Relaxed structures from a DFT study of HCl adsorbed on bare TiC(100)

They can include metastable forms and reference structures, such as a clean host or a free molecule. Learned potentials proposed many of the starting structures, and made any amorphous part.

A slab (C52ClHTi52), relaxed in r2SCAN+rVV10 with the first 52 atoms held:
106
Lattice="11.0156 0 0 0 11.0156 0 0 0 24" pbc="T T F"
C 0 0 5
Ti 2.118 0.424 5
C 4.237 0.847 5
Ti 6.355 1.271 5
C 8.473 1.695 5
Ti 10.592 2.118 5
C 1.695 2.542 5
Ti 3.813 2.966 5
C 5.931 3.389 5
Ti 8.05 3.813 5
C 10.168 4.237 5
Ti 1.271 4.66 5
C 3.389 5.084 5
Ti 5.508 5.508 5
C 7.626 5.931 5
Ti 9.745 6.355 5
C 0.847 6.779 5
Ti 2.966 7.203 5
C 5.084 7.626 5
Ti 7.203 8.05 5
C 9.321 8.473 5
Ti 0.424 8.897 5
C 2.542 9.321 5
Ti 4.66 9.745 5
C 6.779 10.168 5
Ti 8.897 10.592 5
Ti 0 0 7.16
C 2.118 0.424 7.16
Ti 4.237 0.847 7.16
C 6.355 1.271 7.16
Ti 8.473 1.695 7.16
C 10.592 2.118 7.16
Ti 1.695 2.542 7.16
C 3.813 2.966 7.16
Ti 5.931 3.389 7.16
C 8.05 3.813 7.16
Ti 10.168 4.237 7.16
C 1.271 4.66 7.16
Ti 3.389 5.084 7.16
C 5.508 5.508 7.16
Ti 7.626 5.931 7.16
C 9.745 6.355 7.16
Ti 0.847 6.779 7.16
C 2.966 7.203 7.16
Ti 5.084 7.626 7.16
C 7.203 8.05 7.16
Ti 9.321 8.473 7.16
C 0.424 8.897 7.16
Ti 2.542 9.321 7.16
C 4.66 9.745 7.16
Ti 6.779 10.168 7.16
C 8.897 10.592 7.16
C 0.002 0 9.318
Ti 2.112 0.424 9.288
C 4.24 0.851 9.336
Ti 6.351 1.292 9.327
C 8.468 1.697 9.336
Ti 10.599 2.123 9.289
C 1.689 2.542 9.314
Ti 3.829 2.973 9.314
C 5.932 3.385 9.325
Ti 8.032 3.812 9.313
C 10.172 4.239 9.313
Ti 1.269 4.661 9.292
C 3.391 5.082 9.322
Ti 5.51 5.492 9.31
C 7.624 5.93 9.323
Ti 9.746 6.354 9.291
C 0.847 6.779 9.317
Ti 2.966 7.201 9.292
C 5.083 7.626 9.315
Ti 7.204 8.041 9.288
C 9.322 8.473 9.317
Ti 0.425 8.896 9.293
C 2.542 9.319 9.318
Ti 4.659 9.739 9.296
C 6.779 10.168 9.328
Ti 8.9 10.59 9.294
Ti 4.189 0.838 11.394
Ti 8.52 1.703 11.394
Ti 1.696 2.548 11.393
Ti 10.166 4.242 11.392
Ti 3.376 5.09 11.401
Ti 7.637 5.938 11.4
Ti 0.846 6.779 11.397
Ti 5.081 7.619 11.394
Ti 9.327 8.471 11.395
Ti 2.539 9.315 11.396
Ti 6.787 10.124 11.383
Ti 0.002 11.013 11.396
C 2.113 0.422 11.496
C 6.359 1.249 11.524
C 10.594 2.119 11.494
C 3.775 2.969 11.484
C 8.083 3.832 11.485
C 1.269 4.667 11.495
C 5.501 5.535 11.484
C 9.747 6.361 11.496
C 2.961 7.204 11.496
C 7.205 8.05 11.495
C 0.425 8.897 11.496
C 4.652 9.738 11.495
C 8.906 10.587 11.497
Ti 5.92 3.443 11.632
H 6.391 1.216 12.639
Cl 5.942 3.341 13.979

A slab (C52ClHTi52), relaxed in r2SCAN+rVV10 with the first 52 atoms held:
106
Lattice="11.0156 0 0 0 11.0156 0 0 0 24" pbc="T T F"
C 0 0 5
Ti 2.118 0.424 5
C 4.237 0.847 5
Ti 6.355 1.271 5
C 8.473 1.695 5
Ti 10.592 2.118 5
C 1.695 2.542 5
Ti 3.813 2.966 5
C 5.931 3.389 5
Ti 8.05 3.813 5
C 10.168 4.237 5
Ti 1.271 4.66 5
C 3.389 5.084 5
Ti 5.508 5.508 5
C 7.626 5.931 5
Ti 9.745 6.355 5
C 0.847 6.779 5
Ti 2.966 7.203 5
C 5.084 7.626 5
Ti 7.203 8.05 5
C 9.321 8.473 5
Ti 0.424 8.897 5
C 2.542 9.321 5
Ti 4.66 9.745 5
C 6.779 10.168 5
Ti 8.897 10.592 5
Ti 0 0 7.16
C 2.118 0.424 7.16
Ti 4.237 0.847 7.16
C 6.355 1.271 7.16
Ti 8.473 1.695 7.16
C 10.592 2.118 7.16
Ti 1.695 2.542 7.16
C 3.813 2.966 7.16
Ti 5.931 3.389 7.16
C 8.05 3.813 7.16
Ti 10.168 4.237 7.16
C 1.271 4.66 7.16
Ti 3.389 5.084 7.16
C 5.508 5.508 7.16
Ti 7.626 5.931 7.16
C 9.745 6.355 7.16
Ti 0.847 6.779 7.16
C 2.966 7.203 7.16
Ti 5.084 7.626 7.16
C 7.203 8.05 7.16
Ti 9.321 8.473 7.16
C 0.424 8.897 7.16
Ti 2.542 9.321 7.16
C 4.66 9.745 7.16
Ti 6.779 10.168 7.16
C 8.897 10.592 7.16
C 0 0.001 9.328
Ti 2.12 0.429 9.296
C 4.237 0.849 9.318
Ti 6.354 1.272 9.293
C 8.472 1.695 9.317
Ti 10.59 2.127 9.288
C 1.696 2.543 9.316
Ti 3.813 2.967 9.292
C 5.932 3.389 9.317
Ti 8.048 3.813 9.291
C 10.17 4.239 9.323
Ti 1.269 4.676 9.31
C 3.387 5.086 9.323
Ti 5.51 5.507 9.292
C 7.622 5.929 9.313
Ti 9.762 6.356 9.313
C 0.847 6.783 9.326
Ti 2.95 7.195 9.314
C 5.09 7.626 9.314
Ti 7.195 8.045 9.289
C 9.326 8.471 9.336
Ti 0.428 8.876 9.327
C 2.538 9.317 9.336
Ti 4.667 9.745 9.288
C 6.777 10.168 9.318
Ti 8.894 10.594 9.294
Ti 11.008 0.044 11.383
Ti 4.239 0.853 11.396
Ti 8.468 1.697 11.395
Ti 1.697 2.55 11.394
Ti 5.932 3.389 11.397
Ti 10.157 4.23 11.4
Ti 3.403 5.078 11.401
Ti 7.628 5.926 11.392
Ti 5.083 7.62 11.393
Ti 9.274 8.465 11.394
Ti 2.589 9.33 11.394
Ti 6.777 10.171 11.396
C 2.126 0.43 11.495
C 6.354 1.272 11.496
C 10.589 2.118 11.495
C 3.818 2.965 11.496
C 8.047 3.807 11.496
C 1.277 4.634 11.485
C 5.51 5.502 11.496
C 9.711 6.337 11.485
C 3.003 7.199 11.484
C 7.201 8.049 11.494
C 0.42 8.92 11.525
C 4.666 9.746 11.496
C 8.889 10.597 11.497
Ti 0.859 6.724 11.632
H 0.391 8.951 12.64
Cl 0.835 6.831 13.98

A slab (C52ClHTi52), relaxed in r2SCAN+rVV10 with the first 52 atoms held:
106
Lattice="11.0156 0 0 0 11.0156 0 0 0 24" pbc="T T F"
C 0 0 5
Ti 2.118 0.424 5
C 4.237 0.847 5
Ti 6.355 1.271 5
C 8.473 1.695 5
Ti 10.592 2.118 5
C 1.695 2.542 5
Ti 3.813 2.966 5
C 5.931 3.389 5
Ti 8.05 3.813 5
C 10.168 4.237 5
Ti 1.271 4.66 5
C 3.389 5.084 5
Ti 5.508 5.508 5
C 7.626 5.931 5
Ti 9.745 6.355 5
C 0.847 6.779 5
Ti 2.966 7.203 5
C 5.084 7.626 5
Ti 7.203 8.05 5
C 9.321 8.473 5
Ti 0.424 8.897 5
C 2.542 9.321 5
Ti 4.66 9.745 5
C 6.779 10.168 5
Ti 8.897 10.592 5
Ti 0 0 7.16
C 2.118 0.424 7.16
Ti 4.237 0.847 7.16
C 6.355 1.271 7.16
Ti 8.473 1.695 7.16
C 10.592 2.118 7.16
Ti 1.695 2.542 7.16
C 3.813 2.966 7.16
Ti 5.931 3.389 7.16
C 8.05 3.813 7.16
Ti 10.168 4.237 7.16
C 1.271 4.66 7.16
Ti 3.389 5.084 7.16
C 5.508 5.508 7.16
Ti 7.626 5.931 7.16
C 9.745 6.355 7.16
Ti 0.847 6.779 7.16
C 2.966 7.203 7.16
Ti 5.084 7.626 7.16
C 7.203 8.05 7.16
Ti 9.321 8.473 7.16
C 0.424 8.897 7.16
Ti 2.542 9.321 7.16
C 4.66 9.745 7.16
Ti 6.779 10.168 7.16
C 8.897 10.592 7.16
Ti 2.12 0.423 9.291
C 4.237 0.847 9.317
Ti 6.355 1.27 9.292
C 8.472 1.694 9.315
Ti 10.593 2.11 9.288
C 1.696 2.542 9.317
Ti 3.814 2.965 9.293
C 5.931 3.388 9.318
Ti 8.048 3.808 9.296
C 10.168 4.236 9.328
Ti 1.274 4.658 9.294
C 3.391 5.084 9.318
Ti 5.501 5.508 9.288
C 7.63 5.935 9.336
Ti 9.74 6.376 9.327
C 0.842 6.781 9.336
Ti 2.973 7.207 9.289
C 5.079 7.626 9.314
Ti 7.219 8.057 9.314
C 9.322 8.469 9.325
Ti 0.406 8.896 9.313
C 2.546 9.324 9.313
Ti 4.658 9.746 9.292
C 6.781 10.166 9.323
Ti 8.899 10.576 9.31
C 11.014 11.014 9.323
Ti 0.011 0.006 11.4
Ti 4.236 0.848 11.397
Ti 8.471 1.687 11.394
Ti 1.701 2.54 11.395
Ti 5.929 3.383 11.396
Ti 10.176 4.193 11.383
Ti 3.392 5.081 11.396
Ti 7.579 5.922 11.394
Ti 0.894 6.787 11.394
Ti 5.085 7.632 11.393
Ti 2.54 9.326 11.392
Ti 6.765 10.174 11.401
C 2.121 0.43 11.496
C 6.35 1.272 11.496
C 10.595 2.118 11.495
C 3.814 2.965 11.496
C 8.041 3.806 11.495
C 1.28 4.655 11.497
C 5.502 5.506 11.496
C 9.748 6.334 11.524
C 2.967 7.203 11.494
C 7.165 8.053 11.485
C 0.457 8.916 11.485
C 4.658 9.751 11.496
C 8.891 10.618 11.485
Ti 9.309 8.528 11.633
H 9.779 6.301 12.64
Cl 9.331 8.427 13.98

A slab (C52ClHTi52), relaxed in r2SCAN+rVV10 with the first 52 atoms held:
106
Lattice="11.0156 0 0 0 11.0156 0 0 0 24" pbc="T T F"
C 0 0 5
Ti 2.118 0.424 5
C 4.237 0.847 5
Ti 6.355 1.271 5
C 8.473 1.695 5
Ti 10.592 2.118 5
C 1.695 2.542 5
Ti 3.813 2.966 5
C 5.931 3.389 5
Ti 8.05 3.813 5
C 10.168 4.237 5
Ti 1.271 4.66 5
C 3.389 5.084 5
Ti 5.508 5.508 5
C 7.626 5.931 5
Ti 9.745 6.355 5
C 0.847 6.779 5
Ti 2.966 7.203 5
C 5.084 7.626 5
Ti 7.203 8.05 5
C 9.321 8.473 5
Ti 0.424 8.897 5
C 2.542 9.321 5
Ti 4.66 9.745 5
C 6.779 10.168 5
Ti 8.897 10.592 5
Ti 0 0 7.16
C 2.118 0.424 7.16
Ti 4.237 0.847 7.16
C 6.355 1.271 7.16
Ti 8.473 1.695 7.16
C 10.592 2.118 7.16
Ti 1.695 2.542 7.16
C 3.813 2.966 7.16
Ti 5.931 3.389 7.16
C 8.05 3.813 7.16
Ti 10.168 4.237 7.16
C 1.271 4.66 7.16
Ti 3.389 5.084 7.16
C 5.508 5.508 7.16
Ti 7.626 5.931 7.16
C 9.745 6.355 7.16
Ti 0.847 6.779 7.16
C 2.966 7.203 7.16
Ti 5.084 7.626 7.16
C 7.203 8.05 7.16
Ti 9.321 8.473 7.16
C 0.424 8.897 7.16
Ti 2.542 9.321 7.16
C 4.66 9.745 7.16
Ti 6.779 10.168 7.16
C 8.897 10.592 7.16
Ti 2.125 0.408 9.314
C 4.235 0.845 9.323
Ti 6.354 1.271 9.292
C 8.472 1.695 9.318
Ti 10.592 2.125 9.288
C 1.695 2.547 9.314
Ti 3.814 2.968 9.292
C 5.931 3.39 9.317
Ti 8.049 3.812 9.293
C 10.168 4.235 9.318
Ti 1.276 4.653 9.289
C 3.392 5.08 9.313
Ti 5.507 5.506 9.291
C 7.626 5.93 9.317
Ti 9.742 6.352 9.294
C 0.849 6.784 9.336
Ti 2.965 7.22 9.313
C 5.082 7.628 9.323
Ti 7.194 8.048 9.288
C 9.32 8.473 9.328
Ti 0.445 8.901 9.327
C 2.538 9.32 9.325
Ti 4.644 9.742 9.31
C 6.778 10.17 9.315
Ti 8.892 10.593 9.295
C 0.004 11.012 9.336
Ti 11.006 0.048 11.394
Ti 4.243 0.861 11.401
Ti 8.468 1.697 11.396
Ti 1.701 2.541 11.393
Ti 5.932 3.39 11.397
Ti 10.165 4.234 11.396
Ti 3.394 5.086 11.392
Ti 7.624 5.926 11.395
Ti 0.855 6.732 11.394
Ti 5.09 7.615 11.4
Ti 9.277 8.466 11.383
Ti 6.771 10.171 11.394
C 2.122 0.461 11.484
C 6.356 1.276 11.496
C 10.59 2.124 11.496
C 3.819 2.968 11.495
C 8.049 3.812 11.496
C 1.272 4.659 11.494
C 5.514 5.505 11.496
C 9.74 6.346 11.497
C 2.984 7.169 11.485
C 7.202 8.047 11.495
C 0.402 8.894 11.523
C 4.687 9.751 11.485
C 8.891 10.6 11.495
Ti 2.596 9.332 11.633
H 0.369 8.861 12.639
Cl 2.491 9.31 13.98

A slab (C52ClHTi52), relaxed in r2SCAN+rVV10 with the first 52 atoms held:
106
Lattice="11.0156 0 0 0 11.0156 0 0 0 24" pbc="T T F"
C 0 0 5
Ti 2.118 0.424 5
C 4.237 0.847 5
Ti 6.355 1.271 5
C 8.473 1.695 5
Ti 10.592 2.118 5
C 1.695 2.542 5
Ti 3.813 2.966 5
C 5.931 3.389 5
Ti 8.05 3.813 5
C 10.168 4.237 5
Ti 1.271 4.66 5
C 3.389 5.084 5
Ti 5.508 5.508 5
C 7.626 5.931 5
Ti 9.745 6.355 5
C 0.847 6.779 5
Ti 2.966 7.203 5
C 5.084 7.626 5
Ti 7.203 8.05 5
C 9.321 8.473 5
Ti 0.424 8.897 5
C 2.542 9.321 5
Ti 4.66 9.745 5
C 6.779 10.168 5
Ti 8.897 10.592 5
Ti 0 0 7.16
C 2.118 0.424 7.16
Ti 4.237 0.847 7.16
C 6.355 1.271 7.16
Ti 8.473 1.695 7.16
C 10.592 2.118 7.16
Ti 1.695 2.542 7.16
C 3.813 2.966 7.16
Ti 5.931 3.389 7.16
C 8.05 3.813 7.16
Ti 10.168 4.237 7.16
C 1.271 4.66 7.16
Ti 3.389 5.084 7.16
C 5.508 5.508 7.16
Ti 7.626 5.931 7.16
C 9.745 6.355 7.16
Ti 0.847 6.779 7.16
C 2.966 7.203 7.16
Ti 5.084 7.626 7.16
C 7.203 8.05 7.16
Ti 9.321 8.473 7.16
C 0.424 8.897 7.16
Ti 2.542 9.321 7.16
C 4.66 9.745 7.16
Ti 6.779 10.168 7.16
C 8.897 10.592 7.16
Ti 2.117 0.423 9.292
C 4.235 0.848 9.318
Ti 6.355 1.277 9.288
C 8.473 1.7 9.314
Ti 10.593 2.12 9.292
C 1.695 2.542 9.317
Ti 3.812 2.965 9.293
C 5.931 3.387 9.318
Ti 8.054 3.806 9.289
C 10.171 4.233 9.313
Ti 1.27 4.658 9.291
C 3.389 5.083 9.317
Ti 5.506 5.505 9.294
C 7.628 5.937 9.336
Ti 9.744 6.373 9.313
C 0.846 6.781 9.323
Ti 2.957 7.201 9.288
C 5.083 7.626 9.328
Ti 7.224 8.054 9.327
C 9.316 8.473 9.325
Ti 0.408 8.895 9.31
C 2.542 9.322 9.315
Ti 4.655 9.746 9.296
C 6.783 10.164 9.336
Ti 8.904 10.576 9.314
C 11.014 11.013 9.323
Ti 0.006 0.014 11.401
Ti 4.231 0.85 11.396
Ti 8.48 1.693 11.393
Ti 1.695 2.543 11.397
Ti 5.929 3.387 11.396
Ti 10.173 4.239 11.392
Ti 3.387 5.078 11.395
Ti 7.634 5.885 11.394
Ti 0.854 6.768 11.4
Ti 5.04 7.618 11.383
Ti 2.534 9.324 11.394
Ti 6.769 10.216 11.394
C 2.119 0.429 11.496
C 6.353 1.276 11.496
C 10.598 2.12 11.496
C 3.812 2.965 11.496
C 8.05 3.811 11.494
C 1.277 4.658 11.496
C 5.503 5.499 11.497
C 9.763 6.322 11.485
C 2.966 7.199 11.495
C 7.181 8.046 11.524
C 0.45 8.903 11.484
C 4.654 9.753 11.495
C 8.901 10.63 11.484
Ti 9.375 8.485 11.632
H 7.152 8.015 12.639
Cl 9.275 8.464 13.98

A slab (C52ClHTi52), relaxed in rev-vdW-DF2 with the first 52 atoms held:
106
Lattice="11.0101 0 0 0 11.0101 0 0 0 23.988" pbc="T T F"
C 0 0 4.997
Ti 2.117 0.424 4.997
C 4.235 0.847 4.997
Ti 6.352 1.27 4.997
C 8.469 1.694 4.997
Ti 10.587 2.117 4.997
C 1.694 2.541 4.997
Ti 3.811 2.965 4.997
C 5.928 3.387 4.997
Ti 8.046 3.811 4.997
C 10.163 4.235 4.997
Ti 1.27 4.658 4.997
C 3.387 5.082 4.997
Ti 5.505 5.505 4.997
C 7.622 5.928 4.997
Ti 9.74 6.352 4.997
C 0.847 6.776 4.997
Ti 2.965 7.199 4.997
C 5.082 7.622 4.997
Ti 7.199 8.046 4.997
C 9.316 8.469 4.997
Ti 0.424 8.893 4.997
C 2.541 9.316 4.997
Ti 4.658 9.74 4.997
C 6.776 10.163 4.997
Ti 8.893 10.587 4.997
Ti 0 0 7.156
C 2.117 0.424 7.156
Ti 4.235 0.847 7.156
C 6.352 1.27 7.156
Ti 8.469 1.694 7.156
C 10.587 2.117 7.156
Ti 1.694 2.541 7.156
C 3.811 2.965 7.156
Ti 5.928 3.387 7.156
C 8.046 3.811 7.156
Ti 10.163 4.235 7.156
C 1.27 4.658 7.156
Ti 3.387 5.082 7.156
C 5.505 5.505 7.156
Ti 7.622 5.928 7.156
C 9.74 6.352 7.156
Ti 0.847 6.776 7.156
C 2.965 7.199 7.156
Ti 5.082 7.622 7.156
C 7.199 8.046 7.156
Ti 9.316 8.469 7.156
C 0.424 8.893 7.156
Ti 2.541 9.316 7.156
C 4.658 9.74 7.156
Ti 6.776 10.163 7.156
C 8.893 10.587 7.156
Ti 7.206 8.047 9.191
Ti 2.118 0.424 9.279
C 4.228 0.85 9.309
Ti 6.343 1.284 9.281
C 8.466 1.703 9.325
Ti 10.587 2.12 9.286
C 1.692 2.541 9.306
Ti 3.807 2.965 9.278
C 5.925 3.386 9.311
Ti 8.046 3.816 9.269
C 10.166 4.236 9.309
Ti 1.271 4.654 9.279
C 3.386 5.078 9.304
Ti 5.508 5.511 9.303
C 7.622 5.943 9.346
Ti 9.735 6.361 9.311
C 0.852 6.772 9.312
Ti 2.958 7.191 9.274
C 5.096 7.624 9.343
C 9.307 8.467 9.343
Ti 0.433 8.889 9.283
C 2.543 9.315 9.308
Ti 4.656 9.733 9.297
Ti 8.89 10.559 9.335
C 0.001 11.008 9.328
C 6.777 10.154 9.366
Ti 0.079 0.025 11.393
Ti 4.199 0.867 11.379
Ti 8.468 1.788 11.368
Ti 1.695 2.549 11.378
Ti 5.898 3.385 11.38
Ti 10.191 4.236 11.382
Ti 3.384 5.055 11.374
Ti 7.639 5.806 11.423
Ti 0.884 6.739 11.381
Ti 4.954 7.583 11.416
Ti 2.542 9.32 11.374
Ti 6.659 10.288 11.432
C 2.112 0.423 11.493
C 6.334 1.265 11.501
C 10.589 2.119 11.497
C 3.803 2.964 11.495
C 8.035 3.834 11.508
C 1.274 4.648 11.496
C 5.492 5.482 11.493
C 9.761 6.335 11.52
C 2.983 7.192 11.499
Ti 9.505 8.434 11.492
C 0.475 8.865 11.495
C 4.656 9.756 11.507
C 8.854 10.661 11.58
Cl 7.083 7.958 12.745
C 9.179 10.072 12.763
H 9.129 10.473 13.785

A slab (C52ClHTi52), relaxed in vdW-DF2 with the first 52 atoms held:
106
Lattice="11.2415 0 0 0 11.2415 0 0 0 24.492" pbc="T T F"
C 0 0 5.103
Ti 2.161 0.433 5.103
C 4.324 0.864 5.103
Ti 6.485 1.297 5.103
C 8.647 1.73 5.103
Ti 10.809 2.161 5.103
C 1.73 2.594 5.103
Ti 3.891 3.027 5.103
C 6.053 3.459 5.103
Ti 8.215 3.891 5.103
C 10.376 4.324 5.103
Ti 1.297 4.755 5.103
C 3.459 5.188 5.103
Ti 5.621 5.621 5.103
C 7.782 6.053 5.103
Ti 9.945 6.485 5.103
C 0.864 6.918 5.103
Ti 3.027 7.351 5.103
C 5.188 7.782 5.103
Ti 7.351 8.215 5.103
C 9.512 8.647 5.103
Ti 0.433 9.079 5.103
C 2.594 9.512 5.103
Ti 4.755 9.945 5.103
C 6.918 10.376 5.103
Ti 9.079 10.809 5.103
Ti 0 0 7.307
C 2.161 0.433 7.307
Ti 4.324 0.864 7.307
C 6.485 1.297 7.307
Ti 8.647 1.73 7.307
C 10.809 2.161 7.307
Ti 1.73 2.594 7.307
C 3.891 3.027 7.307
Ti 6.053 3.459 7.307
C 8.215 3.891 7.307
Ti 10.376 4.324 7.307
C 1.297 4.755 7.307
Ti 3.459 5.188 7.307
C 5.621 5.621 7.307
Ti 7.782 6.053 7.307
C 9.945 6.485 7.307
Ti 0.864 6.918 7.307
C 3.027 7.351 7.307
Ti 5.188 7.782 7.307
C 7.351 8.215 7.307
Ti 9.512 8.647 7.307
C 0.433 9.079 7.307
Ti 2.594 9.512 7.307
C 4.755 9.945 7.307
Ti 6.918 10.376 7.307
C 9.079 10.809 7.307
Ti 7.36 8.217 9.367
Ti 2.165 0.436 9.461
C 4.312 0.869 9.504
Ti 6.477 1.314 9.471
C 8.644 1.737 9.529
Ti 10.807 2.163 9.477
C 1.726 2.597 9.5
Ti 3.884 3.028 9.461
C 6.049 3.455 9.507
Ti 8.216 3.897 9.455
C 10.379 4.326 9.507
Ti 1.297 4.752 9.463
C 3.457 5.185 9.499
Ti 5.627 5.63 9.5
Ti 9.937 6.497 9.507
C 0.875 6.913 9.509
Ti 3.02 7.34 9.458
Ti 0.444 9.078 9.472
C 2.597 9.511 9.506
Ti 4.756 9.935 9.492
Ti 9.075 10.773 9.508
C 11.238 11.24 9.533
C 7.783 6.072 9.556
C 5.207 7.785 9.55
C 9.498 8.65 9.553
C 6.924 10.364 9.583
Ti 0.102 0.044 11.627
Ti 4.269 0.895 11.606
Ti 8.646 1.844 11.603
Ti 1.729 2.612 11.602
Ti 6.008 3.456 11.607
Ti 10.417 4.329 11.612
Ti 3.457 5.152 11.6
Ti 0.918 6.869 11.609
Ti 2.595 9.521 11.601
C 2.149 0.433 11.722
C 6.454 1.298 11.73
C 10.808 2.164 11.726
C 3.878 3.026 11.723
C 8.202 3.914 11.75
C 1.301 4.745 11.724
C 5.603 5.591 11.718
Ti 7.803 5.897 11.672
C 3.047 7.341 11.733
Ti 5.031 7.732 11.66
Ti 9.757 8.588 11.746
C 0.493 9.048 11.726
C 4.75 9.968 11.739
Ti 6.765 10.54 11.683
C 9.968 6.469 11.761
C 9.028 10.914 11.95
Cl 7.178 8.096 13.061
C 9.362 10.228 13.056
H 9.316 10.54 14.1

A slab (C52ClHTi52), relaxed in RPBE with the first 52 atoms held:
106
Lattice="11.1137 0 0 0 11.1137 0 0 0 24.2136" pbc="T T F"
C 0 0 5.045
Ti 2.137 0.428 5.045
C 4.275 0.855 5.045
Ti 6.412 1.282 5.045
C 8.548 1.71 5.045
Ti 10.686 2.137 5.045
C 1.71 2.565 5.045
Ti 3.847 2.992 5.045
C 5.984 3.419 5.045
Ti 8.122 3.847 5.045
C 10.258 4.275 5.045
Ti 1.282 4.702 5.045
C 3.419 5.129 5.045
Ti 5.557 5.557 5.045
C 7.694 5.984 5.045
Ti 9.832 6.412 5.045
C 0.855 6.839 5.045
Ti 2.992 7.267 5.045
C 5.129 7.694 5.045
Ti 7.267 8.122 5.045
C 9.404 8.548 5.045
Ti 0.428 8.976 5.045
C 2.565 9.404 5.045
Ti 4.702 9.832 5.045
C 6.839 10.258 5.045
Ti 8.976 10.686 5.045
Ti 0 0 7.224
C 2.137 0.428 7.224
Ti 4.275 0.855 7.224
C 6.412 1.282 7.224
Ti 8.548 1.71 7.224
C 10.686 2.137 7.224
Ti 1.71 2.565 7.224
C 3.847 2.992 7.224
Ti 5.984 3.419 7.224
C 8.122 3.847 7.224
Ti 10.258 4.275 7.224
C 1.282 4.702 7.224
Ti 3.419 5.129 7.224
C 5.557 5.557 7.224
Ti 7.694 5.984 7.224
C 9.832 6.412 7.224
Ti 0.855 6.839 7.224
C 2.992 7.267 7.224
Ti 5.129 7.694 7.224
C 7.267 8.122 7.224
Ti 9.404 8.548 7.224
C 0.428 8.976 7.224
Ti 2.565 9.404 7.224
C 4.702 9.832 7.224
Ti 6.839 10.258 7.224
C 8.976 10.686 7.224
Ti 7.275 8.123 9.272
Ti 2.139 0.429 9.362
C 4.266 0.859 9.394
Ti 6.403 1.297 9.368
C 8.546 1.716 9.414
Ti 10.686 2.139 9.372
C 1.707 2.566 9.391
Ti 3.841 2.993 9.361
C 5.98 3.418 9.396
Ti 8.121 3.853 9.355
C 10.261 4.276 9.396
Ti 1.283 4.697 9.363
C 3.418 5.126 9.39
Ti 5.561 5.564 9.392
C 7.694 6 9.437
Ti 9.826 6.42 9.399
C 0.862 6.835 9.398
Ti 2.987 7.258 9.359
C 5.146 7.696 9.434
C 9.393 8.55 9.436
Ti 0.438 8.973 9.369
C 2.567 9.403 9.396
Ti 4.701 9.824 9.386
Ti 8.973 10.656 9.411
C 11.112 11.111 9.419
C 6.844 10.25 9.461
Ti 0.087 0.032 11.496
Ti 4.231 0.88 11.479
Ti 8.546 1.813 11.471
Ti 1.71 2.576 11.477
Ti 5.947 3.418 11.48
Ti 10.29 4.276 11.483
Ti 3.416 5.099 11.474
Ti 7.711 5.848 11.536
Ti 0.899 6.797 11.481
Ti 4.991 7.651 11.528
Ti 2.566 9.41 11.475
Ti 6.707 10.404 11.545
C 2.129 0.428 11.604
C 6.387 1.282 11.61
C 10.688 2.14 11.607
C 3.836 2.992 11.606
C 8.11 3.871 11.626
C 1.286 4.691 11.607
C 5.541 5.53 11.603
C 9.853 6.393 11.636
C 3.012 7.258 11.612
Ti 9.617 8.501 11.606
C 0.485 8.947 11.608
C 4.7 9.852 11.621
C 8.933 10.784 11.776
Cl 7.11 8.001 12.948
C 9.287 10.112 12.909
H 9.267 10.468 13.949
